Relaxed point defects in Be2Sn2As3P (C2)

Each is one defect in a periodic cell, named by the atoms that it adds and removes. Nearby atoms may have rearranged, and its site needn't be the most stable one. Unless it was free, the lattice is the bulk crystal's, which may come from another functional.

Mo in place of one Sn atom (As18Be12MoP6Sn11, charge +2), loosely relaxed in r2SCAN:
48
Lattice="3.7785 -8.3423 4.9836 3.7785 8.3423 4.9836 -4.9164 0 9.9768" pbc="T T T"
Be 0.589 -0.024 1.899
As 1.401 -1.454 3.441
As 3.766 7.214 4.973
Sn 1.912 -5.609 5.638
Sn 1.944 -0.075 5.573
Sn 1.915 5.487 5.68
As -0.137 1.46 6.313
Be 4.33 -2.769 6.832
Be -1.905 -0.037 6.883
Be 4.394 2.775 6.885
P 2.53 -1.666 7.466
P 2.574 3.841 7.479
P 2.587 -7.15 7.619
Be 0.748 -2.783 8.029
Be 0.755 2.808 8.085
As -1.052 4.137 8.443
As 5.047 -4.305 8.528
As -1.026 -1.426 8.457
As 5.206 1.337 8.46
Mo 3.15 -5.601 9.298
Sn 3.186 -0.051 9.313
Sn 3.185 5.48 9.319
As 1.424 -4.002 9.933
As 1.311 1.641 9.951
As 1.318 7.177 9.982
Sn -0.533 -5.684 10.626
Sn -0.536 -0.071 10.613
Sn -0.55 5.476 10.632
As -2.513 -4.187 11.478
As 3.705 -1.388 11.49
As -2.546 1.338 11.478
As 3.669 4.119 11.489
Be 1.929 -2.748 11.897
Be 1.878 2.759 11.875
P 0.095 -1.711 12.44
P 0.102 -7.283 12.483
P 0.067 3.873 12.485
Be -1.694 -2.794 13.049
Be -1.699 2.719 13.05
Be 4.515 0 13.115
As 2.714 1.328 13.436
Sn 0.735 -5.64 14.308
Sn 0.724 -0.131 14.321
Sn 0.729 5.506 14.303
As -1.13 -3.92 14.947
As -1.116 1.637 14.964
As 1.23 -1.466 16.503
Be 2.061 -0.02 18.049

Mo in place of one Sn atom (As18Be12MoP6Sn11, atomic moments summing to 1.7 μB), relaxed in r2SCAN:
48
Lattice="3.7785 -8.3423 4.9836 3.7785 8.3423 4.9836 -4.9164 0 9.9768" pbc="T T T"
Be 0.583 -0.006 1.916
As 1.41 -1.441 3.458
As 3.774 7.207 4.996
Sn 1.88 -0.055 5.617
Sn 1.896 5.464 5.62
Sn 1.924 -5.649 5.667
As -0.137 1.436 6.388
Be 4.341 -2.795 6.873
Be -1.885 0.002 6.871
Be 4.372 2.772 6.879
P 2.541 -1.687 7.467
P 2.553 3.848 7.468
P 2.585 -7.189 7.594
Be 0.736 2.779 8.05
Be 0.753 -2.795 8.069
As -1.041 -1.433 8.43
As -1.051 4.135 8.443
As 5.084 -4.282 8.479
As 5.195 1.348 8.457
Mo 3.168 -5.618 9.306
Sn 3.197 -0.077 9.323
Sn 3.193 5.471 9.316
As 1.423 -3.967 9.944
As 1.323 1.64 9.95
As 1.323 7.186 9.971
Sn -0.504 -5.638 10.602
Sn -0.542 -0.077 10.602
Sn -0.548 5.474 10.621
As 3.705 -1.415 11.499
As -2.536 1.344 11.493
As 3.69 4.122 11.49
Be 1.911 -2.771 11.863
Be 1.884 2.773 11.867
P 0.09 -7.27 12.464
P 0.094 -1.702 12.451
P 0.077 3.863 12.482
Be -1.707 -2.788 13.056
Be 4.532 0.01 13.077
Be -1.729 2.768 13.074
As 2.73 1.343 13.431
Sn 0.737 -5.644 14.309
Sn 0.734 -0.094 14.317
Sn 0.735 5.494 14.312
As -1.137 -3.925 14.952
As -1.138 1.628 14.958
As 1.233 -1.451 16.493
As 1.255 4.132 16.468
Be 2.06 -0.009 18.056

Mo in place of one Sn atom (As18Be12MoP6Sn11, charge -2), loosely relaxed in r2SCAN:
48
Lattice="3.7785 -8.3423 4.9836 3.7785 8.3423 4.9836 -4.9164 0 9.9768" pbc="T T T"
Be 0.571 0.015 1.959
As 1.425 -1.423 3.488
As 1.3 4.02 3.469
As 3.769 -3.915 4.981
As 3.771 1.642 4.972
As 3.777 7.26 5.026
Sn 1.914 5.459 5.584
Sn 1.946 -5.699 5.698
Sn 1.863 -0.037 5.685
As -0.158 1.474 6.423
Be 4.37 -2.804 6.891
Be -1.872 0.021 6.895
Be 4.339 2.782 6.871
P 2.568 -1.713 7.494
P 2.534 3.847 7.483
P 2.602 -7.187 7.696
Be 0.767 -2.784 8.094
Be 0.725 2.771 8.07
As -1.034 -1.421 8.439
As 5.181 1.366 8.432
As -1.052 4.152 8.458
Mo 3.172 -5.607 9.335
Sn 3.202 -0.074 9.326
Sn 3.2 5.472 9.317
As 1.45 -3.925 9.943
As 1.329 1.652 9.974
As 1.332 7.194 9.981
Sn -0.492 -5.569 10.616
Sn -0.537 -0.068 10.621
Sn -0.532 5.488 10.638
As 3.718 -1.412 11.512
As -2.532 1.365 11.502
As 3.71 4.133 11.499
Be 1.903 -2.753 11.863
Be 1.906 2.792 11.891
P 0.083 -7.257 12.464
P 0.098 -1.689 12.479
P 0.091 3.872 12.502
Be -1.714 -2.777 13.067
Be 4.551 0.008 13.078
Be -1.719 2.787 13.073
As 2.748 1.356 13.454
Sn 0.723 -5.626 14.309
Sn 0.736 -0.059 14.336
Sn 0.722 5.528 14.337
As 1.245 -1.442 16.506
As 1.216 4.142 16.487
Be 2.06 0.011 18.067

Mo in place of one Sn atom (As18Be12MoP6Sn11, charge -1, atomic moments summing to 0.9 μB), loosely relaxed in r2SCAN:
48
Lattice="3.7785 -8.3423 4.9836 3.7785 8.3423 4.9836 -4.9164 0 9.9768" pbc="T T T"
Be 0.58 -0.001 1.934
As 1.418 -1.444 3.461
As 1.304 4.025 3.474
As 3.776 7.226 5.007
Sn 1.871 -0.066 5.641
Sn 1.904 5.462 5.586
Sn 1.939 -5.693 5.662
As -0.142 1.435 6.397
Be 4.348 -2.819 6.868
Be -1.885 -0.002 6.865
Be 4.352 2.761 6.861
P 2.551 -1.718 7.467
P 2.543 3.843 7.455
P 2.592 -7.188 7.64
Be 0.736 2.765 8.042
Be 0.749 -2.808 8.064
As -1.041 -1.437 8.422
As 5.185 1.342 8.431
As -1.05 4.131 8.435
Mo 3.17 -5.621 9.319
Sn 3.195 -0.086 9.305
Sn 3.191 5.464 9.295
As 1.416 -3.96 9.931
As 1.327 1.637 9.944
As 1.321 7.177 9.959
Sn -0.512 -5.617 10.601
Sn -0.533 -0.081 10.597
Sn -0.54 5.467 10.618
As 3.707 -1.419 11.488
As -2.534 1.345 11.478
As 3.7 4.112 11.467
Be 1.907 -2.773 11.848
Be 1.894 2.767 11.865
P 0.083 -7.277 12.448
P 0.092 -1.711 12.448
P 0.084 3.856 12.48
Be -1.715 -2.799 13.043
Be 4.538 0.002 13.06
Be -1.719 2.76 13.064
As 2.727 1.333 13.438
Sn 0.725 -5.643 14.289
Sn 0.722 -0.096 14.315
Sn 0.722 5.504 14.308
As -1.146 -3.935 14.939
As -1.144 1.614 14.944
As 1.238 -1.465 16.488
As 1.23 4.124 16.455
Be 2.057 -0.015 18.05

Mo in place of one Sn atom (As18Be12MoP6Sn11, charge +1, atomic moments summing to 0.9 μB), relaxed in r2SCAN:
48
Lattice="3.7785 -8.3423 4.9836 3.7785 8.3423 4.9836 -4.9164 0 9.9768" pbc="T T T"
Be 0.584 -0.002 1.916
As 1.404 -1.444 3.443
As 1.298 4.019 3.549
As 3.768 7.217 4.998
Sn 1.9 -0.069 5.598
Sn 1.896 5.479 5.643
Sn 1.919 -5.631 5.65
As -0.101 1.461 6.349
Be 4.328 -2.79 6.853
Be -1.902 -0.003 6.868
Be 4.379 2.773 6.872
P 2.543 -1.679 7.467
P 2.561 3.847 7.469
P 2.559 -7.155 7.614
Be 0.749 -2.779 8.04
Be 0.747 2.8 8.074
As -1.03 -1.416 8.429
As -1.051 4.137 8.44
As 5.198 1.351 8.454
Mo 3.162 -5.613 9.31
Sn 3.198 -0.065 9.318
Sn 3.194 5.471 9.321
As 1.415 -4.003 9.912
As 1.324 1.645 9.953
As 1.32 7.183 9.976
Sn -0.521 -5.662 10.614
Sn -0.543 -0.07 10.602
Sn -0.551 5.471 10.619
As -2.519 -4.198 11.478
As 3.697 -1.401 11.498
As -2.538 1.345 11.488
As 3.683 4.118 11.49
Be 1.92 -2.76 11.873
Be 1.883 2.763 11.877
P 0.091 -1.711 12.436
P 0.09 -7.276 12.477
P 0.079 3.877 12.489
Be -1.707 -2.79 13.047
Be 4.519 0 13.096
Be -1.697 2.737 13.06
As 2.718 1.332 13.441
Sn 0.74 -5.638 14.308
Sn 0.735 -0.133 14.321
Sn 0.739 5.511 14.314
As -1.133 -3.923 14.947
As -1.124 1.622 14.955
As 1.232 -1.47 16.513
Be 2.055 -0.014 18.061

Mo in place of one Sn atom (As18Be12MoP6Sn11, charge +2), relaxed in HSE06:
48
Lattice="3.7785 -8.3423 4.9836 3.7785 8.3423 4.9836 -4.9164 0 9.9768" pbc="T T T"
Be 0.594 -0.02 1.902
As 1.395 -1.456 3.44
As 3.766 7.209 4.976
Sn 1.918 -5.603 5.648
Sn 1.936 -0.068 5.567
Sn 1.905 5.48 5.681
As -0.146 1.478 6.296
Be 4.322 -2.766 6.833
Be -1.91 -0.036 6.878
Be 4.401 2.778 6.882
P 2.528 -1.661 7.466
P 2.577 3.841 7.477
P 2.593 -7.138 7.633
Be 0.748 -2.781 8.024
Be 0.756 2.819 8.087
As -1.056 4.135 8.439
As 5.02 -4.325 8.534
As -1.025 -1.425 8.455
As 5.205 1.341 8.464
Mo 3.151 -5.609 9.301
Sn 3.191 -0.053 9.316
Sn 3.182 5.474 9.323
As 1.453 -4.022 9.928
As 1.314 1.644 9.949
As 1.316 7.179 9.98
Sn -0.522 -5.695 10.622
Sn -0.532 -0.07 10.615
Sn -0.548 5.47 10.624
As -2.501 -4.186 11.475
As 3.706 -1.386 11.493
As -2.543 1.336 11.479
As 3.671 4.117 11.491
Be 1.933 -2.745 11.897
Be 1.872 2.765 11.875
P 0.093 -1.712 12.436
P 0.101 -7.287 12.485
P 0.061 3.878 12.488
Be -1.695 -2.792 13.052
Be 4.512 0.007 13.119
Be -1.699 2.716 13.054
As 2.711 1.33 13.433
Sn 0.734 -5.64 14.306
Sn 0.724 -0.136 14.315
Sn 0.734 5.506 14.304
As -1.127 -3.919 14.949
As -1.115 1.635 14.964
As 1.231 -1.468 16.502
Be 2.054 -0.019 18.053

Mo in place of one Sn atom (As18Be12MoP6Sn11, charge +1, atomic moments summing to 1 μB), loosely relaxed in HSE06:
48
Lattice="3.7785 -8.3423 4.9836 3.7785 8.3423 4.9836 -4.9164 0 9.9768" pbc="T T T"
Be 0.581 0.001 1.918
As 1.396 -1.447 3.442
As 1.292 4.014 3.56
As 3.766 7.217 4.999
Sn 1.925 -5.621 5.648
Sn 1.918 -0.069 5.583
Sn 1.901 5.48 5.664
As -0.095 1.468 6.342
Be 4.325 -2.785 6.857
Be -1.898 -0.003 6.865
Be 4.388 2.776 6.873
P 2.539 -1.673 7.465
P 2.565 3.842 7.47
P 2.554 -7.148 7.618
Be 0.748 -2.778 8.041
Be 0.743 2.807 8.074
As -1.03 -1.414 8.436
As -1.056 4.139 8.445
As 5.195 1.347 8.459
Mo 3.164 -5.617 9.31
Sn 3.185 -0.064 9.319
Sn 3.184 5.469 9.314
As 1.423 -4.013 9.905
As 1.322 1.651 9.951
As 1.319 7.183 9.976
Sn -0.521 -5.678 10.619
Sn -0.522 -0.069 10.609
Sn -0.54 5.468 10.627
As -2.51 -4.193 11.472
As 3.699 -1.4 11.494
As -2.535 1.338 11.483
As 3.683 4.119 11.487
Be 1.924 -2.762 11.87
Be 1.881 2.766 11.877
P 0.093 -1.715 12.435
P 0.093 -7.281 12.479
P 0.074 3.874 12.489
Be -1.708 -2.786 13.052
Be 4.517 0.001 13.097
Be -1.703 2.733 13.061
As 2.713 1.329 13.441
Sn 0.731 -5.641 14.305
Sn 0.72 -0.132 14.318
Sn 0.732 5.51 14.304
As -1.129 -3.921 14.95
As -1.121 1.628 14.957
As 1.235 -1.472 16.506
Be 2.053 -0.015 18.06

Mo in place of one Sn atom (As18Be12MoP6Sn11, charge -1, atomic moments summing to 0.9 μB), relaxed in HSE06:
48
Lattice="3.7785 -8.3423 4.9836 3.7785 8.3423 4.9836 -4.9164 0 9.9768" pbc="T T T"
Be 0.576 0.003 1.927
As 1.411 -1.438 3.463
As 1.293 4.019 3.484
As 3.769 1.615 4.97
As 3.776 7.215 5.004
Sn 1.865 -0.066 5.645
Sn 1.897 5.456 5.586
Sn 1.941 -5.688 5.669
As -0.143 1.446 6.379
Be 4.353 -2.823 6.88
Be -1.876 0.01 6.861
Be 4.353 2.766 6.864
P 2.553 -1.716 7.468
P 2.54 3.845 7.456
P 2.59 -7.188 7.622
Be 0.731 2.758 8.038
Be 0.751 -2.809 8.075
As -1.045 -1.436 8.42
As 5.183 1.345 8.441
As -1.055 4.127 8.434
Mo 3.167 -5.629 9.308
Sn 3.193 -0.092 9.309
Sn 3.192 5.464 9.298
As 1.438 -3.974 9.927
As 1.327 1.634 9.946
As 1.325 7.184 9.957
Sn -0.498 -5.616 10.6
Sn -0.538 -0.083 10.599
Sn -0.54 5.467 10.614
As 3.703 -1.427 11.489
As -2.533 1.346 11.485
As 3.703 4.112 11.47
Be 1.902 -2.782 11.84
Be 1.897 2.769 11.863
P 0.085 -7.272 12.449
P 0.091 -1.71 12.448
P 0.086 3.858 12.476
Be -1.719 -2.795 13.05
Be 4.54 0.006 13.053
Be -1.727 2.775 13.07
As 2.73 1.336 13.437
Sn 0.726 -5.649 14.294
Sn 0.726 -0.096 14.311
Sn 0.725 5.499 14.306
As -1.143 -3.937 14.945
As 1.236 -1.462 16.481
As 1.237 4.122 16.456
Be 2.057 -0.012 18.05

Mo in place of one Sn atom (As18Be12MoP6Sn11, charge -2), relaxed in HSE06:
48
Lattice="3.7785 -8.3423 4.9836 3.7785 8.3423 4.9836 -4.9164 0 9.9768" pbc="T T T"
Be 0.567 0.019 1.95
As 1.418 -1.416 3.491
As 1.288 4.018 3.479
As 3.773 -3.92 4.991
As 3.76 1.644 4.983
As 3.779 7.241 5.024
Sn 1.902 5.452 5.578
Sn 1.952 -5.699 5.708
Sn 1.85 -0.036 5.687
As -0.161 1.479 6.406
As -0.06 -4.211 6.515
Be 4.376 -2.807 6.904
Be -1.863 0.031 6.896
Be 4.341 2.787 6.88
P 2.57 -1.709 7.493
P 2.528 3.856 7.477
P 2.605 -7.182 7.672
Be 0.768 -2.786 8.109
Be 0.72 2.762 8.062
As -1.041 -1.423 8.441
As 5.18 1.369 8.45
As -1.057 4.147 8.454
Mo 3.169 -5.616 9.326
Sn 3.203 -0.081 9.331
Sn 3.203 5.472 9.317
As 1.47 -3.938 9.943
As 1.332 1.649 9.973
As 1.339 7.201 9.979
Sn -0.475 -5.569 10.614
Sn -0.538 -0.068 10.623
Sn -0.531 5.49 10.633
As 3.713 -1.421 11.512
As -2.531 1.367 11.509
Be 1.894 -2.759 11.855
Be 1.912 2.792 11.887
P 0.085 -7.25 12.465
P 0.094 -1.684 12.484
P 0.095 3.872 12.493
Be -1.72 -2.775 13.077
Be 4.559 0.014 13.067
Be -1.727 2.806 13.083
As 2.752 1.359 13.455
Sn 0.724 -5.631 14.314
Sn 0.734 -0.051 14.334
Sn 0.723 5.515 14.332
As 1.243 -1.435 16.496
As 1.226 4.136 16.486
Be 2.06 0.014 18.067
